Relaxed surfaces of V5O9 (P-1)

Miller indices refer to the conventional cell with roughly a = 5.0 Å, b = 6.3 Å, c = 5.0 Å, alpha = 83.5°, beta = 82.0°, gamma = 76.5°. A slab's termination, or an adsorbate's site, needn't be the most stable one. Unless it was free, the lattice is the bulk crystal's, which may come from another functional.

A (1-12) slab (54 O and 30 V atoms, net moment 42 μB), relaxed in r2SCAN with the first 28 atoms held:
84
Lattice="8.9839 0 0 2.2655 8.3215 0 0 0 25.1707" pbc="T T F"
V 6.684 4.068 11.326
V 3.909 4.702 11.445
O 3.022 6.555 11.374
O 9.18 7.456 11.417
O 4.147 0.06 11.574
O 1.552 1.077 11.587
O 7.51 2.219 11.56
O 4.915 3.235 11.573
O 5.664 5.809 11.574
V 10.156 5.809 11.574
O 2.147 4.161 11.73
V 7.418 6.915 11.703
O 8.305 5.062 11.773
V 4.644 7.549 11.821
V 1.352 1.359 13.35
O 6.674 3.846 13.398
O 3.848 4.747 13.44
V 7.561 1.993 13.468
O 8.567 0.527 13.597
V 4.824 3.1 13.597
O 9.316 3.1 13.597
O 10.065 5.673 13.597
O 7.47 6.69 13.61
O 4.443 7.832 13.584
V 2.087 4.207 13.726
O 5.799 1.452 13.754
O 2.974 2.354 13.796
V 8.296 4.84 13.844
O 8.241 4.295 6.946
O 5.32 2.522 7.002
O 2.676 3.755 7.209
O 5.411 5.075 7.191
V 6.179 0.848 7.537
O 3.093 6.605 7.495
O 9.177 7.66 7.47
O 4.307 0.347 7.61
O 1.66 1.513 7.572
V 9.55 3.057 7.646
V 6.717 3.787 7.574
V 3.484 2.028 7.702
V 3.784 5.064 7.713
O 7.717 2.051 7.777
O 6.1 0.899 9.402
V 2.985 6.838 9.381
O 3.427 1.941 9.467
O 9.467 2.867 9.501
O 6.805 3.707 9.456
O 3.85 4.995 9.451
O 10.263 5.868 9.542
V 9.313 7.388 9.454
V 4.23 0.062 9.57
O 8.718 0.264 9.584
V 1.564 1.309 9.634
O 7.495 6.823 9.699
O 4.639 7.786 9.704
V 7.749 1.977 9.815
V 7.23 6.931 15.356
O 1.356 1.122 15.466
O 7.484 2.086 15.472
V 4.432 7.599 15.537
O 3.996 0.323 15.586
V 8.484 0.525 15.6
O 4.716 3.04 15.628
V 5.667 1.52 15.717
O 2.146 3.913 15.72
O 8.175 5.201 15.715
O 5.512 6.041 15.669
O 2.568 6.968 15.704
V 3.011 2.07 15.79
O 8.879 8.009 15.769
O 7.263 6.858 17.393
V 2.211 3.844 17.458
V 5.43 5.852 17.524
V 2.511 6.881 17.468
O 8.407 0.24 17.561
V 8.262 5.121 17.597
O 4.336 7.396 17.599
V 8.8 8.06 17.634
O 5.802 1.249 17.7
O 2.903 2.303 17.675
O 9.569 3.833 17.98
O 3.32 5.153 17.962
O 6.738 4.614 18.224
O 9.66 6.387 18.169
